Relaxed surfaces of Sr4GeN4 (P21/c)

Miller indices refer to the conventional cell with roughly a = 9.8 Å, b = 6.4 Å, c = 11.7 Å, beta = 115.8°. A slab's termination, or an adsorbate's site, needn't be the most stable one. Unless it was free, the lattice is the bulk crystal's, which may come from another functional.

A (001) slab (4 Ge, 16 N and 16 Sr atoms), relaxed in r2SCAN:
36
Lattice="6.4078 0 0 0 9.7744 0 0 0 26.3526" pbc="T T F"
Sr 4.105 7.045 7.926
N 2.777 5.089 8.743
Sr 3.5 1.8 8.919
Sr 0.549 3.874 9.228
N 3.205 8.964 9.477
N 5.599 6.07 9.563
Sr 1.497 7.039 9.966
Ge 4.082 5.014 10.098
N 1.69 1.775 10.424
N 4.781 3.324 10.549
Ge 2.305 0.052 11.054
Sr 4.857 7.999 11.132
Sr 5.934 1.462 11.707
N 3.307 5.805 11.706
N 0.829 8.837 11.717
Sr 2.759 3.145 12.202
N 3.643 0.114 12.442
Sr 5.445 4.851 12.991
Sr 2.242 7.47 13.362
N 0.439 2.433 13.911
Sr 5.963 9.177 14.15
Sr 2.73 1.085 14.646
N 4.033 3.485 14.636
N 0.103 6.517 14.646
Sr 1.653 4.322 15.22
Ge 5.509 2.495 15.299
N 1.577 8.997 15.804
N 4.894 0.772 15.929
Ge 0.878 7.307 16.254
Sr 4.7 5.283 16.387
N 2.395 6.251 16.79
N 0.001 3.358 16.876
Sr 3.753 8.447 17.125
Sr 0.296 0.747 17.434
N 5.981 7.233 17.609
Sr 0.901 5.276 18.426

A (11-2) slab (12 Ge, 48 N and 48 Sr atoms), relaxed in r2SCAN:
108
Lattice="11.6876 0 0 0.4011 13.1661 0 0 0 28.6253" pbc="T T F"
Sr 0.859 8.356 7.904
Sr 8.044 3.792 8.25
N 2.524 6.733 8.329
Sr 5.162 7.163 8.367
Sr 8.336 8.762 8.671
N 5.885 9.533 8.744
Sr 6.535 11.904 8.75
Sr 0.564 5.243 8.9
N 10.611 7.262 8.944
N 7.641 6.159 9.027
Sr 3.392 10.737 9.002
N 7.463 1.311 9.217
N 8.923 11.446 9.399
N 10.052 4.2 9.542
Ge 8.756 0.095 9.55
Sr 0.519 1.508 9.564
N 1.824 12.496 9.695
Ge 9.39 6.005 9.792
Ge 2.622 7.284 10.142
N 1.847 9.06 10.164
Sr 11.506 11.232 10.187
N 10.095 0.477 10.724
N 4.722 12.211 10.673
N 2.734 1.905 10.837
N 4.378 7.01 10.779
Sr 5.411 1.495 10.909
Ge 3.034 13.109 10.99
Sr 3.514 4.389 11.109
Sr 8.765 2.742 11.234
N 1.529 6.071 11.235
Sr 11.446 7.926 11.227
Sr 5.365 9.432 11.226
Sr 6.64 6.067 11.438
N 9.33 6.326 11.68
N 6.474 3.64 11.963
Sr 8.849 11.606 12.134
Sr 11.295 4.762 12.359
N 10.813 10.082 12.493
Sr 1.955 10.294 12.668
N 2.452 12.738 12.791
Sr 11.165 0.679 13.03
Sr 3.428 6.962 13.189
Sr 8.758 8.408 13.182
N 7.022 10.277 13.216
Sr 5.011 12.058 13.222
Sr 2.752 1.91 13.39
N 9.795 2.817 13.465
N 5.295 1.34 13.646
Ge 5.566 3.288 13.564
N 4.151 9.388 13.592
N 3.939 4.276 13.661
Sr 8.398 4.969 13.99
N 6.618 7.291 14.084
Ge 5.887 9.071 14.278
Ge 10.863 10.546 14.347
N 10.132 12.326 14.542
Sr 7.951 1.482 14.635
N 0.723 2.176 14.964
N 11.053 5.111 14.979
N 0.911 10.229 15.033
Ge 10.783 3.163 15.061
N 6.554 3.634 15.16
Sr 1.909 4.541 15.236
Sr 11.739 7.559 15.404
N 9.728 9.34 15.409
Sr 7.992 11.21 15.444
Sr 1.634 12.656 15.436
Sr 5.184 5.773 15.595
N 2.611 6.88 15.835
Sr 3.107 9.324 15.957
N 5.937 9.535 16.132
Sr 5.054 1.689 16.266
Sr 7.901 8.011 16.492
N 9.875 2.812 16.662
N 7.019 0.125 16.946
Sr 9.709 0.384 17.187
N 3.133 0.381 17.391
Sr 7.584 3.709 17.392
Sr 11.385 10.186 17.399
Sr 5.304 11.691 17.398
Sr 1.147 2.062 17.517
Ge 2.029 6.509 17.635
Sr 10.938 4.956 17.717
N 1.927 4.546 17.788
N 0.684 12.607 17.847
N 6.254 5.974 17.902
N 0.34 7.407 17.952
Sr 5.244 8.385 18.439
N 3.215 10.557 18.461
Ge 2.441 12.334 18.484
Ge 6.959 0.446 18.834
N 3.239 7.122 18.93
N 6.297 2.252 19.083
Sr 4.143 4.943 19.061
Ge 7.593 6.357 19.075
N 7.827 8.171 19.226
N 8.886 5.14 19.408
N 8.708 0.292 19.598
Sr 1.67 8.88 19.624
Sr 4.097 1.208 19.725
N 6.139 12.355 19.681
Sr 10.215 7.714 19.875
N 10.865 10.084 19.882
Sr 8.414 10.855 19.954
Sr 11.588 12.455 20.259
N 2.539 12.884 20.297
Sr 8.305 2.66 20.376
Sr 4.203 11.261 20.721

A (110) slab (8 Ge, 32 N and 32 Sr atoms), relaxed in r2SCAN:
72
Lattice="11.6876 0 0 -4.2602 10.8785 0 0 0 25.3758" pbc="T T F"
Sr 0.464 2.179 7.83
N 2.067 4.027 8.188
Sr 0.776 7.643 8.171
Sr 4.112 5.508 8.262
Sr 6.2 0.163 8.521
N 4.151 10.226 8.481
Sr 6.692 9.66 8.667
Sr 7.473 3.407 9.071
N 1.516 0.21 9.189
N 10.08 2.007 9.18
N 6.237 7.166 9.238
N -0.435 5.919 9.323
Sr -2.739 7.001 9.412
Ge 1.263 5.036 9.535
N 0.173 9.619 9.676
Ge 8.933 0.657 9.781
N 2.393 6.635 9.803
Sr 3.193 2.472 9.954
N 5.19 4.262 10.157
Sr 4.167 8.404 10.163
Ge -1.57 10.147 10.378
N 7.301 1.366 10.501
Ge 6.262 5.853 10.599
Sr -1.401 3.965 10.706
N 8.025 5.112 10.778
N 5.655 10.459 11.013
N 1.236 3.928 11.086
Sr 0.278 1.199 11.163
Sr 0.317 7.613 11.33
N -2.283 8.579 11.287
N 2.968 0.601 11.846
Sr 3.374 5.375 11.811
Sr 1.219 10.861 11.839
Sr 6.907 3.302 12.305
N 5.659 6.519 12.26
Sr 6.842 8.785 12.364
Sr 8.759 0.718 13.012
N 9.943 2.984 13.116
Sr 8.694 6.201 13.071
N 0.947 8.902 13.529
Sr -1.565 9.52 13.536
Sr 0.54 4.128 13.565
Sr 3.597 1.89 14.046
N 6.198 0.924 14.089
Sr 3.636 8.304 14.213
N 2.678 5.575 14.289
N 5.686 9.922 14.363
N 7.577 4.39 14.598
Sr 5.315 5.538 14.67
Ge 9.339 3.65 14.777
N 8.3 8.137 14.875
Ge 1.224 10.234 14.997
Sr -0.253 1.098 15.213
N -1.276 5.241 15.219
Sr 0.722 7.03 15.421
N 1.521 2.867 15.572
Ge 6.669 8.845 15.595
N -0.519 10.762 15.7
Ge 2.651 4.466 15.841
Sr 6.654 2.501 15.964
N 9.365 2.336 16.138
N 4.349 3.584 16.053
N 5.521 7.496 16.195
N 2.398 9.293 16.186
Sr 8.128 6.096 16.305
Sr 4.649 10.722 16.709
Sr -2.286 9.339 16.855
N 7.19 10.156 16.895
Sr -0.198 3.994 17.114
Sr 3.138 1.859 17.205
N 1.848 5.476 17.188
Sr 3.45 7.323 17.545

A (100) slab (8 Ge, 32 N and 32 Sr atoms), relaxed in r2SCAN:
72
Lattice="6.4078 0 0 0 11.6829 0 0 0 31.5842" pbc="T T F"
Sr 4.922 3.648 7.684
Sr 4.69 9.49 7.684
N 3.308 5.399 8.161
N 6.304 11.24 8.161
Sr 1.901 1.087 8.256
Sr 1.303 6.928 8.256
N 0.746 3.263 8.791
N 2.458 9.105 8.791
Ge 2.347 4.18 9.309
Ge 0.857 10.022 9.309
N 3.668 2.797 9.674
N 5.943 8.639 9.674
Sr 5.693 1.1 10.088
Sr 3.919 6.941 10.088
N 1.746 5.482 10.62
N 1.458 11.323 10.62
Sr 5.972 4.186 10.986
Sr 3.64 10.028 10.986
Sr 2.583 1.654 11.692
Sr 0.62 7.496 11.692
N 4.678 0.237 12.292
N 4.933 6.078 12.292
N 0.402 2.643 12.808
N 2.802 8.485 12.808
Sr 2.758 4.81 12.86
Sr 0.446 10.652 12.86
Ge 5.362 1.59 13.454
Ge 4.249 7.432 13.454
N 3.936 2.702 14.01
N 5.676 8.544 14.01
Sr 5.523 4.676 14.509
Sr 4.088 10.517 14.509
N 6.1 0.492 14.946
N 3.511 6.333 14.946
Sr 1.626 2.228 15.053
Sr 1.578 8.069 15.053
Sr 4.782 2.034 16.531
Sr 4.83 7.876 16.531
N 0.308 3.77 16.639
N 2.896 9.611 16.639
Sr 2.319 5.428 17.075
Sr 0.885 11.269 17.075
N 2.472 1.559 17.574
N 0.732 7.401 17.574
Ge 1.045 2.672 18.131
Ge 2.158 8.513 18.131
Sr 5.962 5.293 18.724
Sr 3.649 11.135 18.724
N 6.006 1.619 18.776
N 3.606 7.46 18.776
N 1.73 4.025 19.292
N 1.474 9.866 19.292
Sr 3.824 2.608 19.892
Sr 5.787 8.449 19.892
Sr 0.436 0.076 20.598
Sr 2.768 5.917 20.598
N 4.95 4.622 20.964
N 4.662 10.463 20.964
Sr 0.715 3.162 21.496
Sr 2.489 9.004 21.496
N 2.739 1.465 21.911
N 0.465 7.306 21.911
Ge 4.061 0.081 22.275
Ge 5.551 5.923 22.275
N 5.661 0.998 22.793
N 3.95 6.84 22.793
Sr 4.507 3.175 23.328
Sr 5.105 9.017 23.328
N 0.104 4.704 23.423
N 3.1 10.546 23.423
Sr 1.486 0.614 23.901
Sr 1.718 6.455 23.901
